Relaxed point defects in Au2In2SeF6 (Fd-3m)

Each is one defect in a periodic cell, named by the atoms that it adds and removes. Nearby atoms may have rearranged, and its site needn't be the most stable one. Unless it was free, the lattice is the bulk crystal's, which may come from another functional.

One F vacancy (Au16F47In16Se8, charge +1), loosely relaxed in r2SCAN:
87
Lattice="0 0 11.3447 0 -11.3447 0 11.3447 0 0" pbc="T T T"
Au 0.063 -11.336 0.009
Au 3.001 -8.56 0.049
In 8.455 -8.515 0.002
In 11.325 -5.708 0.021
Au 8.541 -2.819 0.011
F 9.888 -7.117 0.611
F 4.237 -1.438 0.578
Se 1.516 -9.924 1.418
F 9.055 -9.929 1.416
F 6.916 -8.016 1.373
F 1.443 -6.283 1.405
F 3.43 -4.254 1.417
Se 7.127 -4.258 1.419
F 10.766 -4.254 1.417
F 1.442 -2.226 1.428
F 6.916 -0.495 1.452
F 9.887 -1.391 2.223
F 4.241 -7.061 2.254
Au 2.995 -11.299 2.789
In 8.45 -11.341 2.829
Au 0.062 -8.519 2.823
Au 8.541 -5.691 2.823
Au 5.705 -2.851 2.839
In 11.325 -2.799 2.813
In 2.803 -5.634 2.856
In 5.658 -8.377 2.96
F 6.904 -9.974 3.319
F 1.39 -4.221 3.434
F 9.884 -10.732 4.225
Se 9.958 -7.114 4.234
F 4.265 -5.089 4.247
F 9.932 -3.415 4.242
F 0.609 -1.336 4.173
F 4.243 -9.089 4.277
F 2.257 -7.087 4.257
F 6.349 -7.025 4.32
Se 4.301 -1.423 4.269
F 7.91 -1.415 4.251
F 1.441 -9.938 5.061
F 7.089 -4.246 5.09
In 11.322 -11.32 5.635
In 2.806 -8.49 5.706
Au 8.538 -8.523 5.652
Au 0.012 -5.681 5.664
In 5.659 -5.639 5.707
Au 2.821 -2.819 5.653
In 8.519 -2.837 5.67
Au 5.709 -0.002 5.689
F 9.929 -1.405 6.248
F 4.266 -7.099 6.257
F 3.43 -9.93 7.087
Se 7.127 -9.929 7.086
F 10.764 -9.925 7.089
F 1.395 -7.911 7.121
F 7.091 -6.255 7.097
Se 1.428 -4.262 7.088
F 5.002 -4.257 7.089
F 9.116 -4.255 7.088
F 7.087 -2.256 7.078
F 1.388 -0.598 7.055
F 9.932 -7.101 7.929
F 4.265 -1.412 7.921
Au 8.537 -11.331 8.524
Au 5.709 -8.508 8.491
In 11.328 -8.529 8.542
Au 2.827 -5.691 8.528
In 8.519 -5.673 8.507
In 5.657 -2.874 8.469
Au 0.014 -2.835 8.511
In 2.802 -0.023 8.469
F 1.443 -9.915 9.118
F 7.087 -4.266 9.088
F 4.24 -10.767 9.897
Se 4.301 -7.09 9.919
F 7.911 -7.093 9.929
F 9.93 -5.095 9.939
F 4.268 -3.42 9.937
F 6.35 -1.488 9.855
F 2.254 -1.426 9.918
Se 9.963 -1.392 9.942
F 9.889 -9.121 9.951
F 0.612 -7.171 10.007
F 1.392 -4.287 10.746
F 6.914 -9.885 10.854
In 5.66 -0.131 11.209
Au 5.706 -5.656 11.342
In 2.804 -2.872 11.324

One F vacancy (Au16F47In16Se8, charge -1), loosely relaxed in r2SCAN:
87
Lattice="0 0 11.3447 0 -11.3447 0 11.3447 0 0" pbc="T T T"
In 8.503 -8.512 0.003
Au 5.686 -5.666 0.002
Au 8.491 -2.811 0.004
In 5.462 -11.003 0.339
F 9.943 -7.088 0.577
F 4.195 -1.399 0.636
Se 1.424 -9.927 1.412
F 9.148 -9.929 1.414
F 7.121 -7.892 1.411
F 1.413 -6.26 1.416
F 3.432 -4.256 1.416
Se 7.102 -4.252 1.409
F 10.748 -4.254 1.417
F 1.413 -2.25 1.416
F 7.12 -0.616 1.424
F 4.198 -7.109 2.198
F 9.944 -1.42 2.256
In 5.46 -8.853 2.492
In 8.504 -11.341 2.831
Au 0.006 -8.51 2.835
In 2.86 -5.683 2.836
Au 8.482 -5.697 2.828
In 0.007 -2.846 2.843
Au 5.69 -2.842 2.828
Au 2.856 0 2.838
F 1.428 -4.265 3.425
F 7.121 -9.932 3.454
F 6.108 -7.206 4.138
F 4.198 -9.146 4.236
Se 9.913 -7.096 4.238
F 0.616 -1.414 4.248
F 9.943 -10.766 4.255
F 2.227 -7.072 4.273
F 4.24 -5.052 4.276
F 9.942 -3.431 4.271
Se 4.288 -1.43 4.252
F 7.927 -1.429 4.266
F 1.415 -9.928 5.084
F 7.132 -4.291 5.052
Au 8.488 -8.514 5.646
In 5.721 -5.753 5.59
In 2.861 -8.508 5.661
Au 11.343 -5.684 5.66
Au 2.859 -2.851 5.683
In 8.498 -2.843 5.678
In 0.007 -0.008 5.68
Au 5.682 0.001 5.677
F 4.24 -7.068 6.291
F 9.942 -1.435 6.264
F 3.431 -9.928 7.089
Se 7.101 -9.931 7.095
F 10.749 -9.926 7.088
F 1.428 -7.92 7.078
F 7.131 -6.292 7.053
Se 1.404 -4.256 7.094
F 5.226 -4.254 7.089
F 9.114 -4.256 7.087
F 7.132 -2.216 7.126
F 1.428 -0.591 7.098
F 9.942 -7.073 7.913
F 4.241 -1.441 7.888
In 0.007 -8.501 8.497
Au 5.682 -8.512 8.503
Au 2.859 -5.665 8.493
In 8.498 -5.665 8.5
Au 11.339 -2.833 8.508
In 2.86 -0.003 8.517
Au 8.493 0.001 8.536
In 5.721 -2.755 8.588
F 1.412 -9.928 9.094
F 7.133 -4.216 9.127
F 4.191 -10.707 9.946
F 9.943 -9.087 9.923
F 0.616 -7.095 9.93
Se 4.289 -7.08 9.923
F 7.926 -7.078 9.913
F 9.941 -5.079 9.908
F 4.242 -3.457 9.903
F 2.226 -1.44 9.904
Se 9.918 -1.424 9.93
F 6.106 -1.299 10.043
F 7.121 -9.919 10.726
F 1.428 -4.246 10.753
Au 2.857 -8.504 11.341
In 0.006 -5.663 11.336
In 2.861 -2.827 11.341
Au 0.008 -0.005 11.338

One Se vacancy (Au16F48In16Se7, charge +2), loosely relaxed in r2SCAN:
87
Lattice="0 0 11.3447 0 -11.3447 0 11.3447 0 0" pbc="T T T"
In 5.648 -11.332 0.014
In 8.533 -8.527 0.018
In 0.018 -5.703 0.018
In 2.823 -2.819 0.014
F 9.986 -7.154 0.648
F 4.195 -1.363 0.642
F 4.899 -9.932 1.418
F 9.283 -9.927 1.419
F 7.09 -7.96 1.419
F 1.417 -6.453 1.422
F 3.392 -4.263 1.415
Se 7.092 -4.256 1.411
F 10.793 -4.258 1.418
F 1.422 -2.068 1.415
F 7.094 -0.557 1.414
F 4.196 -7.155 2.191
F 9.986 -1.364 2.187
In 8.535 -11.332 2.817
In 5.648 -8.53 2.821
In 2.821 -5.702 2.82
Au 5.725 -2.89 2.848
In 0.019 -2.814 2.818
Au 8.45 -5.618 2.855
Au 11.079 -8.236 3.108
Au 3.098 -0.261 3.081
F 7.09 -9.934 3.389
F 1.421 -4.258 3.388
F 9.988 -10.699 4.19
F 4.196 -9.159 4.198
F 2.192 -7.152 4.197
F 6.229 -7.113 4.237
F 4.238 -5.118 4.234
F 9.948 -3.395 4.235
F 0.648 -1.36 4.192
F 7.953 -1.402 4.234
Se 4.448 -1.614 4.446
Se 9.715 -6.886 4.465
F 1.417 -9.925 4.895
F 7.09 -4.254 5.09
In 0.017 -11.328 5.643
In 2.82 -8.527 5.649
Au 8.451 -8.497 5.73
In 5.666 -5.682 5.666
Au 11.324 -5.619 5.73
Au 2.849 -2.891 5.721
In 8.518 -2.83 5.665
Au 5.723 -0.018 5.721
F 4.237 -7.111 6.231
F 9.946 -1.398 6.228
F 3.391 -9.933 7.087
Se 7.09 -9.936 7.095
F 10.793 -9.93 7.089
F 1.419 -7.96 7.093
F 7.09 -6.258 7.093
Se 1.413 -4.255 7.094
F 5.089 -4.257 7.091
F 9.093 -4.254 7.094
F 7.095 -2.252 7.091
F 1.421 -0.556 7.083
F 4.24 -1.405 7.948
F 9.945 -7.114 7.954
In 2.822 -11.335 8.529
In 0.017 -8.531 8.535
Au 5.723 -8.497 8.456
In 8.517 -5.682 8.517
Au 2.848 -5.628 8.457
Au 11.329 -2.887 8.459
In 5.67 -2.833 8.515
Au 8.463 -0.016 8.461
F 7.094 -4.257 9.096
F 1.419 -9.935 9.28
Se 4.448 -6.901 9.735
Se 9.736 -1.612 9.736
F 7.951 -7.112 9.947
F 9.947 -5.119 9.948
F 4.242 -3.401 9.945
F 6.234 -1.403 9.944
F 4.194 -10.705 9.984
F 9.983 -9.159 9.985
F 0.646 -7.155 9.987
F 2.195 -1.369 9.98
F 7.092 -9.93 10.791
F 1.421 -4.263 10.792
Au 3.097 -8.267 11.086
Au 11.103 -0.259 11.086
Au 5.724 -5.629 11.331
Au 8.464 -2.888 11.332

One Au vacancy (Au15F48In16Se8, charge -1), loosely relaxed in r2SCAN:
87
Lattice="0 0 11.3447 0 -11.3447 0 11.3447 0 0" pbc="T T T"
In 8.546 -8.546 -0.001
In 2.8 -2.801 0
Au 2.878 -8.469 0.102
F 9.936 -7.101 0.595
F 4.242 -1.408 0.595
F 9.182 -9.973 1.372
Se 1.43 -9.919 1.424
F 5.127 -9.923 1.421
F 7.132 -7.941 1.421
F 1.422 -6.218 1.419
Se 7.076 -4.271 1.412
F 3.404 -4.217 1.42
F 10.748 -4.242 1.408
F 1.375 -2.162 1.375
F 7.102 -0.596 1.407
F 9.972 -1.374 2.161
F 4.306 -7.039 2.283
In 5.693 -8.505 2.84
In 2.839 -5.654 2.84
Au 8.506 -5.674 2.835
In 0.001 -2.8 2.8
Au 5.67 -2.836 2.836
In 8.546 -0.001 2.799
Au 2.876 -11.24 2.878
Au 0.105 -8.463 2.882
F 7.131 -9.923 3.403
F 1.423 -4.214 3.404
F 9.936 -10.748 4.242
F 9.924 -3.405 4.214
F 0.596 -1.407 4.243
F 7.942 -1.424 4.212
F 4.31 -9.061 4.309
F 6.287 -7.084 4.258
Se 9.929 -7.079 4.262
F 2.286 -7.036 4.311
F 4.26 -5.058 4.258
Se 4.254 -1.407 4.258
F 1.424 -9.921 5.128
F 7.084 -4.26 5.055
In 0 -11.343 5.672
In 2.844 -8.504 5.695
Au 8.508 -8.508 5.669
Au 0.002 -5.67 5.668
In 5.672 -5.671 5.668
Au 2.84 -2.835 5.67
In 8.505 -2.842 5.651
Au 5.678 -0.003 5.668
F 9.92 -1.42 6.216
F 4.262 -7.082 6.286
F 9.059 -4.314 7.032
F 7.037 -2.286 7.035
F 3.405 -9.926 7.131
Se 7.083 -9.923 7.076
F 10.749 -9.935 7.101
F 1.426 -7.939 7.134
F 7.082 -6.288 7.081
Se 1.426 -4.264 7.075
F 5.058 -4.261 7.081
F 1.408 -0.597 7.1
F 9.923 -7.132 7.939
F 4.213 -1.423 7.94
In 0.001 -8.544 8.545
Au 5.672 -8.509 8.507
Au 2.839 -5.67 8.507
In 8.502 -5.696 8.501
Au 11.241 -2.888 8.458
In 5.651 -2.843 8.502
Au 8.462 -0.103 8.466
In 2.798 -0.002 8.546
F 7.035 -4.311 9.059
F 1.371 -9.975 9.182
F 4.242 -10.751 9.936
F 0.596 -7.1 9.936
Se 4.247 -7.092 9.924
F 7.94 -7.133 9.922
F 9.919 -5.129 9.921
F 4.214 -3.405 9.923
F 6.217 -1.424 9.921
Se 9.933 -1.417 9.922
F 9.972 -9.183 9.97
F 2.161 -1.375 9.972
F 7.102 -9.938 10.748
F 1.407 -4.242 10.748
Au 8.461 -2.881 11.238
Au 5.667 -5.68 11.337
In 11.343 -5.671 11.343
In 5.673 -0.001 11.343

One In vacancy (Au16F48In15Se8, charge -3), loosely relaxed in r2SCAN:
87
Lattice="0 0 11.3447 0 -11.3447 0 11.3447 0 0" pbc="T T T"
In 8.512 -8.512 -0.001
Au 5.675 -5.67 0.002
In 2.833 -2.834 -0.001
Au 8.501 -2.843 0.001
In 5.672 0 0.001
F 9.968 -7.127 0.603
F 4.217 -1.375 0.603
Se 1.402 -9.928 1.41
F 5.11 -9.923 1.421
F 9.121 -9.938 1.406
F 7.074 -7.951 1.357
F 1.42 -6.235 1.42
F 3.395 -4.275 1.355
Se 7.093 -4.255 1.419
F 10.74 -4.215 1.372
F 1.411 -2.225 1.409
F 7.129 -0.603 1.373
F 4.181 -7.165 2.162
F 9.937 -1.409 2.224
Au 2.843 -11.343 2.842
Au 11.34 -8.498 2.845
In 0 -2.833 2.832
In 8.513 -0.002 2.832
In 5.67 -8.474 2.869
In 2.869 -5.677 2.869
Au 8.447 -5.67 2.891
Au 5.674 -2.9 2.889
F 7.074 -9.988 3.394
F 1.357 -4.273 3.393
F 6.438 -7.2 4.143
F 4.141 -4.911 4.146
F 9.971 -10.742 4.217
F 4.183 -9.181 4.182
F 2.162 -7.167 4.179
F 0.605 -1.374 4.216
Se 9.914 -7.078 4.256
F 9.987 -3.395 4.271
Se 4.267 -1.436 4.258
F 7.95 -1.358 4.272
F 7.199 -4.146 4.909
F 1.422 -9.925 5.109
Au 5.675 -11.341 5.674
In 2.87 -8.476 5.669
Au 8.451 -8.45 5.67
Au 0.004 -5.673 5.671
Au 2.889 -2.897 5.674
In 8.475 -2.871 5.675
In 0 -0.001 5.673
F 9.924 -1.422 6.234
F 4.143 -7.199 6.433
F 3.394 -9.989 7.072
F 10.741 -9.971 7.128
Se 7.098 -9.919 7.096
F 1.358 -7.95 7.072
Se 1.414 -4.256 7.098
F 1.375 -0.603 7.129
F 7.2 -6.435 7.197
F 9.183 -4.182 7.163
F 4.909 -4.144 7.195
F 7.166 -2.164 7.165
F 9.988 -7.073 7.949
F 4.272 -1.357 7.949
Au 5.672 -8.454 8.449
Au 2.893 -5.673 8.445
In 0.001 -8.512 8.511
In 8.475 -5.67 8.473
In 5.676 -2.87 8.474
Au -0.001 -2.842 8.502
In 2.832 0 8.513
Au 8.507 -0.001 8.504
F 1.409 -9.936 9.12
F 7.164 -4.181 9.181
F 9.936 -9.12 9.935
Se 4.27 -7.074 9.91
F 9.922 -5.11 9.923
F 2.226 -1.409 9.937
F 6.235 -1.421 9.923
Se 9.923 -1.429 9.925
F 4.216 -10.742 9.972
F 0.603 -7.128 9.97
F 7.95 -7.073 9.986
F 4.272 -3.395 9.986
F 7.128 -9.971 10.74
F 1.374 -4.216 10.741
Au 2.845 -8.499 11.338
In -0.001 -5.671 11.343
Au 11.341 -0.007 11.336

One In vacancy (Au16F48In15Se8, charge -2, atomic moments summing to 0.8 μB), loosely relaxed in r2SCAN:
87
Lattice="0 0 11.3447 0 -11.3447 0 11.3447 0 0" pbc="T T T"
In 8.516 -8.513 0
Au 5.674 -5.671 0.001
In 2.832 -2.831 0
Au 8.492 -2.844 0.007
In 5.675 0.001 -0.001
F 9.957 -7.11 0.615
F 4.229 -1.383 0.61
Se 1.419 -9.939 1.407
F 5.107 -9.923 1.421
F 9.123 -9.936 1.408
F 7.083 -7.939 1.362
F 1.424 -6.238 1.418
F 3.405 -4.264 1.362
Se 7.082 -4.266 1.42
F 10.728 -4.235 1.39
F 1.405 -2.227 1.406
F 7.12 -0.61 1.383
F 4.195 -7.155 2.171
F 9.941 -1.406 2.226
Au 0.016 -8.506 2.837
In -0.001 -2.834 2.832
Au 2.85 -0.008 2.842
In 8.515 0.001 2.831
In 5.676 -8.479 2.866
In 2.868 -5.674 2.864
Au 8.411 -5.677 2.937
Au 5.674 -2.901 2.894
F 7.084 -9.982 3.405
F 1.366 -4.263 3.408
F 6.497 -7.214 4.133
F 4.139 -4.881 4.139
F 9.957 -10.729 4.233
F 4.196 -9.173 4.19
F 2.173 -7.152 4.193
F 0.616 -1.392 4.235
Se 9.938 -7.086 4.251
F 9.978 -3.41 4.261
Se 4.275 -1.427 4.262
F 7.941 -1.362 4.263
F 7.201 -4.137 4.88
F 1.424 -9.926 5.106
In 2.869 -8.481 5.673
Au 8.414 -8.404 5.663
Au 0.002 -5.674 5.669
Au 2.93 -2.938 5.675
In 8.476 -2.866 5.672
In 0 -0.001 5.673
Au 5.672 0.001 5.672
F 9.921 -1.421 6.238
F 4.143 -7.21 6.465
F 3.404 -9.983 7.082
F 10.728 -9.953 7.108
Se 7.084 -9.921 7.076
F 1.365 -7.937 7.081
Se 1.4 -4.254 7.09
F 9.172 -4.195 7.15
F 1.388 -0.615 7.112
F 7.202 -6.468 7.207
F 4.845 -4.131 7.21
F 7.15 -2.172 7.154
F 9.978 -7.083 7.933
F 4.261 -1.362 7.938
Au 5.672 -8.452 8.446
Au 2.929 -5.67 8.406
Au 8.496 -11.338 8.5
In 0 -8.512 8.512
In 8.475 -5.673 8.478
In 5.668 -2.866 8.478
Au 11.33 -2.835 8.507
In 2.83 -0.001 8.514
F 1.404 -9.938 9.117
F 7.149 -4.191 9.171
F 9.94 -9.118 9.938
Se 4.275 -7.074 9.924
F 9.921 -5.106 9.922
F 2.223 -1.408 9.938
F 6.239 -1.421 9.922
Se 9.915 -1.417 9.936
F 4.228 -10.734 9.961
F 0.615 -7.109 9.952
F 7.94 -7.082 9.981
F 4.262 -3.405 9.981
F 7.12 -9.96 10.733
F 1.389 -4.232 10.729
Au 2.848 -8.503 11.336
In 0 -5.671 11.343
Au 11.342 -0.003 11.339

One interstitial F atom (Au16F49In16Se8, charge +1), relaxed in r2SCAN:
89
Lattice="0 0 11.3447 0 -11.3447 0 11.3447 0 0" pbc="T T T"
In 8.482 -8.506 0.026
Au 5.696 -5.715 0.006
F 9.917 -7.082 0.595
F 4.228 -1.396 0.588
Se 1.373 -9.967 1.313
F 9.125 -9.958 1.389
F 1.424 -6.288 1.374
F 3.438 -4.26 1.371
Se 7.103 -4.266 1.406
F 10.764 -4.244 1.352
F 1.462 -2.208 1.407
F 7.117 -0.635 1.356
F 5.076 -9.999 1.462
F 7.032 -8.018 1.475
F 4.356 -6.979 2.167
F 9.917 -1.436 2.207
Au 0.039 -8.566 2.807
In 2.848 -5.688 2.8
Au 8.553 -5.685 2.808
In 0.006 -2.839 2.789
Au 5.682 -2.845 2.807
Au 2.836 -0.039 2.777
In 8.489 -0.016 2.81
In 5.542 -8.556 2.981
F 7.039 -10 3.424
F 3.454 -9.079 3.428
F 1.403 -4.27 3.383
F 6.348 -6.844 4.019
F 9.927 -10.771 4.219
Se 9.941 -7.163 4.205
F 4.252 -5.009 4.199
F 9.966 -3.458 4.236
F 0.634 -1.376 4.16
Se 4.266 -1.45 4.24
F 7.922 -1.445 4.239
F 2.207 -6.962 4.321
F 1.481 -9.972 5.049
F 5.127 -8.77 5.097
F 7.096 -4.245 5.064
In 3.009 -8.544 5.514
In 0.025 -11.338 5.629
Au 8.484 -8.544 5.61
In 5.653 -5.691 5.612
Au 11.341 -5.731 5.631
Au 2.82 -2.857 5.634
In 8.54 -2.861 5.654
Au 5.71 -0.077 5.686
F 9.958 -1.429 6.226
F 4.053 -6.832 6.321
F 3.457 -9.98 7.015
F 1.51 -7.99 7.009
F 7.078 -6.294 7.037
Se 1.421 -4.294 7.039
F 9.12 -4.311 7.047
Se 7.117 -9.941 7.089
F 10.738 -9.947 7.066
F 5.086 -4.251 7.057
F 7.154 -2.24 7.104
F 1.405 -0.629 7.07
F 9.947 -7.115 7.852
F 4.267 -1.45 7.879
In 0.053 -8.512 8.442
Au 5.667 -8.522 8.468
Au 2.851 -5.706 8.483
In 8.5 -5.728 8.464
Au 0.023 -2.891 8.468
In 5.697 -2.856 8.484
In 2.853 -0.011 8.45
Au 8.545 -0.006 8.494
F 1.418 -9.963 9.086
F 7.089 -4.304 9.075
F 4.263 -10.764 9.887
F 9.95 -9.048 9.914
F 0.646 -7.072 9.853
Se 4.272 -7.127 9.922
F 7.896 -7.107 9.922
F 9.926 -5.124 9.878
F 4.265 -3.47 9.892
Se 9.923 -1.501 9.873
F 2.254 -1.425 9.886
F 6.263 -1.418 9.901
F 7.112 -9.945 10.702
F 1.44 -4.276 10.706
In 5.675 -11.334 11.325
Au 2.839 -8.545 11.314
In 0.007 -5.693 11.299
Au 8.49 -2.88 11.298
In 2.848 -2.846 11.301
Au 11.306 -0.045 11.262

One interstitial F atom (Au16F49In16Se8, charge -1), loosely relaxed in r2SCAN:
89
Lattice="0 0 11.3447 0 -11.3447 0 11.3447 0 0" pbc="T T T"
In 5.67 -11.309 0.021
In 8.496 -8.486 0.014
In 0.037 -5.676 0.022
Au 8.488 -2.86 0.024
In 2.858 -2.847 0.011
F 9.936 -7.081 0.596
F 4.262 -1.407 0.595
Se 1.438 -9.918 1.319
F 9.117 -9.925 1.395
F 5.175 -9.844 1.42
F 7.091 -7.841 1.418
F 1.507 -6.17 1.416
F 3.503 -4.252 1.415
Se 7.077 -4.273 1.43
F 10.736 -4.246 1.411
F 1.419 -2.229 1.394
F 7.104 -0.61 1.406
F 3.789 -7.556 2.125
F 9.927 -1.419 2.294
Au 2.864 -11.28 2.776
In 8.489 -11.309 2.84
Au 0.068 -8.481 2.774
In 0.038 -2.857 2.841
In 5.635 -8.308 2.875
In 3.042 -5.709 2.872
Au 8.525 -5.69 2.855
Au 5.655 -2.819 2.855
F 5.301 -6.052 3.211
F 7.093 -9.841 3.335
F 1.506 -4.254 3.335
F 9.943 -10.74 4.234
Se 10.019 -7.072 4.238
F 9.937 -3.432 4.245
F 0.606 -1.403 4.235
F 7.915 -1.408 4.246
Se 4.27 -1.322 4.239
F 4.246 -9.125 4.26
F 2.22 -7.09 4.262
F 6.384 -7.559 4.722
F 3.797 -4.954 4.713
F 7.093 -4.255 5.006
F 1.417 -9.926 5.084
In 5.636 -5.712 5.469
Au 5.736 -11.279 5.644
Au 0.066 -5.608 5.646
In 2.844 -8.497 5.661
Au 8.661 -8.512 5.677
In 8.497 -2.85 5.65
Au 2.835 -2.685 5.675
In 0 0 5.665
F 9.921 -1.424 6.232
F 4.245 -7.093 6.288
F 7.092 -6.172 7.005
F 5.174 -4.257 7.005
F 10.766 -9.961 7.126
F 3.426 -9.924 7.089
Se 7.192 -9.919 7.075
F 1.417 -7.92 7.091
Se 1.437 -4.158 7.077
F 9.117 -4.231 7.09
F 7.114 -2.23 7.089
F 1.39 -0.577 7.121
F 9.943 -7.069 7.904
F 4.278 -1.399 7.902
Au 5.736 -8.481 8.443
Au 2.863 -5.611 8.444
In 2.847 -11.342 8.507
In 0 -8.5 8.51
In 8.488 -5.676 8.473
In 5.668 -2.858 8.471
Au 11.326 -2.827 8.53
Au 8.517 -0.02 8.53
F 1.387 -9.959 9.087
F 7.1 -4.245 9.118
Se 4.268 -7.072 9.835
F 4.277 -10.738 9.91
F 9.921 -9.066 9.933
F 0.607 -7.07 9.912
F 7.914 -7.08 9.919
F 9.927 -5.13 9.928
F 4.261 -3.431 9.915
F 2.279 -1.42 9.931
F 6.215 -1.421 9.928
Se 9.901 -1.44 9.955
F 7.114 -9.925 10.738
F 1.419 -4.231 10.738
Au 2.834 -8.512 11.193
Au 5.654 -5.691 11.328
Au 11.326 -0.019 11.337

One interstitial Se atom (Au16F48In16Se9, charge -2), loosely relaxed in r2SCAN:
89
Lattice="0 0 11.3447 0 -11.3447 0 11.3447 0 0" pbc="T T T"
Au 0.169 -11.185 0.03
Au 8.835 -2.522 0.046
F 10.063 -7.12 0.552
F 4.24 -1.295 0.554
F 9.233 -10.045 1.313
Se 7.413 -3.946 1.333
F 1.302 -2.121 1.306
F 5.085 -9.845 1.408
F 1.51 -6.271 1.41
F 10.876 -4.264 1.356
F 7.096 -0.478 1.36
Se 1.472 -9.881 1.571
F 7.404 -8.094 1.569
F 3.253 -3.942 1.58
Se 5.292 -6.057 2.042
F 10.048 -1.304 2.327
In 8.509 -11.322 2.812
Au 8.614 -5.458 2.807
In 0.027 -2.848 2.806
Au 5.9 -2.742 2.804
Au 0.01 -8.409 2.894
In 5.647 -8.437 2.937
In 2.913 -5.705 2.944
Au 2.948 0 2.887
F 3.278 -8.078 3.167
F 7.077 -9.961 3.43
F 1.383 -4.282 3.433
F 9.939 -10.702 4.227
Se 9.859 -7.018 4.226
Se 4.34 -1.493 4.219
F 0.654 -1.421 4.222
F 9.978 -3.337 4.298
F 8.019 -1.374 4.302
F 4.734 -9.315 4.642
F 6.426 -7.152 4.59
F 4.203 -4.931 4.595
F 2.044 -6.625 4.651
F 1.393 -9.969 4.912
F 7.087 -4.27 5.215
In 2.861 -8.503 5.288
Au 8.563 -8.53 5.623
Au 2.827 -2.792 5.617
In 0.008 -0.009 5.612
Au 11.19 -5.586 5.666
In 8.513 -2.842 5.708
Au 5.77 -0.165 5.667
In 5.658 -5.7 5.831
F 4.208 -7.155 6.201
F 9.948 -1.413 6.266
F 3.321 -9.984 6.829
F 1.382 -8.045 6.832
Se 7.241 -10.066 6.979
F 10.741 -9.943 7.022
Se 1.292 -4.115 6.977
F 1.416 -0.614 7.027
F 9.072 -4.194 7.223
F 7.161 -2.282 7.222
F 7.074 -6.254 7.284
F 5.101 -4.28 7.281
F 9.892 -7.049 7.936
F 4.303 -1.46 7.937
Au 5.66 -8.721 8.184
Au 2.638 -5.696 8.176
In 2.892 -11.304 8.362
In 0.046 -8.462 8.355
Au 8.641 -11.305 8.498
Au 0.057 -2.719 8.499
In 8.519 -5.628 8.642
In 5.724 -2.835 8.639
F 1.378 -9.974 8.95
Se 3.763 -7.591 9.195
F 7.1 -4.252 9.32
F 4.272 -10.74 9.838
F 9.971 -9.023 9.826
F 0.613 -7.077 9.825
F 2.333 -1.382 9.831
Se 10.163 -1.2 9.896
F 10.009 -5.048 9.973
F 6.308 -1.343 9.968
F 7.879 -7.03 10.052
F 4.325 -3.474 10.052
F 7.093 -9.834 10.672
F 1.529 -4.269 10.673
Au 2.686 -8.665 11.223
Au 4.689 -6.661 11.179
In 5.665 -11.221 11.324
In 8.608 -8.528 11.336
In 0.136 -5.694 11.322
In 2.828 -2.747 11.338

One interstitial Se atom (Au16F48In16Se9, charge -1, atomic moments summing to 0.8 μB), loosely relaxed in r2SCAN:
89
Lattice="0 0 11.3447 0 -11.3447 0 11.3447 0 0" pbc="T T T"
Au 8.624 -2.731 0.016
Au 0.079 -11.273 0.06
F 10.059 -7.11 0.577
F 4.249 -1.297 0.577
F 9.229 -10.064 1.329
F 1.287 -2.123 1.328
F 5.12 -9.812 1.39
F 1.545 -6.238 1.393
F 10.821 -4.252 1.377
F 7.106 -0.538 1.375
Se 1.454 -9.897 1.497
F 7.466 -8.067 1.574
F 3.284 -3.884 1.58
Se 7.416 -3.94 1.696
Se 5.349 -6.003 1.814
F 9.925 -1.43 2.285
In 8.506 -11.327 2.835
In 0.028 -2.849 2.837
Au 2.916 -11.301 2.864
Au 0.054 -8.435 2.867
In 5.706 -8.384 2.877
In 2.971 -5.647 2.882
Au 8.665 -5.563 2.952
Au 5.798 -2.693 2.953
F 3.428 -7.925 3.063
F 7.082 -9.947 3.417
F 1.407 -4.273 3.422
F 9.974 -10.72 4.196
F 0.635 -1.38 4.198
Se 9.969 -7.081 4.294
F 9.985 -3.347 4.336
Se 4.278 -1.388 4.286
F 8.008 -1.368 4.337
F 6.425 -7.095 4.489
F 4.263 -4.934 4.493
F 4.731 -9.286 4.558
F 2.071 -6.623 4.563
F 1.414 -9.946 4.888
In 2.883 -8.473 5.237
F 7.116 -4.246 5.217
In 0.031 -11.321 5.621
Au 8.581 -8.549 5.636
Au 2.804 -2.77 5.64
Au 11.251 -5.583 5.713
Au 5.77 -0.103 5.706
In 5.681 -5.679 5.803
In 8.537 -2.817 5.757
F 4.23 -7.129 6.153
F 9.97 -1.384 6.284
F 3.321 -9.971 6.791
F 1.386 -8.04 6.791
Se 7.281 -10.065 7.017
F 10.738 -9.935 7.038
Se 1.291 -4.078 7.028
F 1.419 -0.613 7.037
F 7.081 -6.27 7.248
F 5.086 -4.281 7.248
F 9.069 -4.202 7.247
F 7.144 -2.286 7.241
F 9.897 -7.056 7.94
F 4.296 -1.458 7.938
Au 5.673 -8.724 8.174
Au 2.635 -5.691 8.18
In 0.078 -8.446 8.349
In 2.909 -11.276 8.35
Au 8.625 -0.009 8.55
In 8.502 -5.657 8.64
In 5.694 -2.855 8.638
Au 0.005 -2.728 8.553
F 1.361 -9.993 8.961
Se 3.694 -7.672 9.092
F 7.048 -4.306 9.328
F 4.299 -10.751 9.837
F 10.013 -9.046 9.827
F 0.607 -7.058 9.838
F 2.31 -1.339 9.83
F 9.968 -5.058 9.999
F 6.298 -1.388 9.993
Se 10.026 -1.331 9.994
F 7.881 -7.061 10.055
F 4.291 -3.474 10.054
F 7.117 -9.855 10.693
F 1.504 -4.242 10.697
Au 4.672 -6.683 11.012
Au 2.69 -8.669 11.183
In 5.681 -11.235 11.333
In 8.647 -8.554 11.325
In 0.123 -5.678 11.336
In 2.8 -2.706 11.328
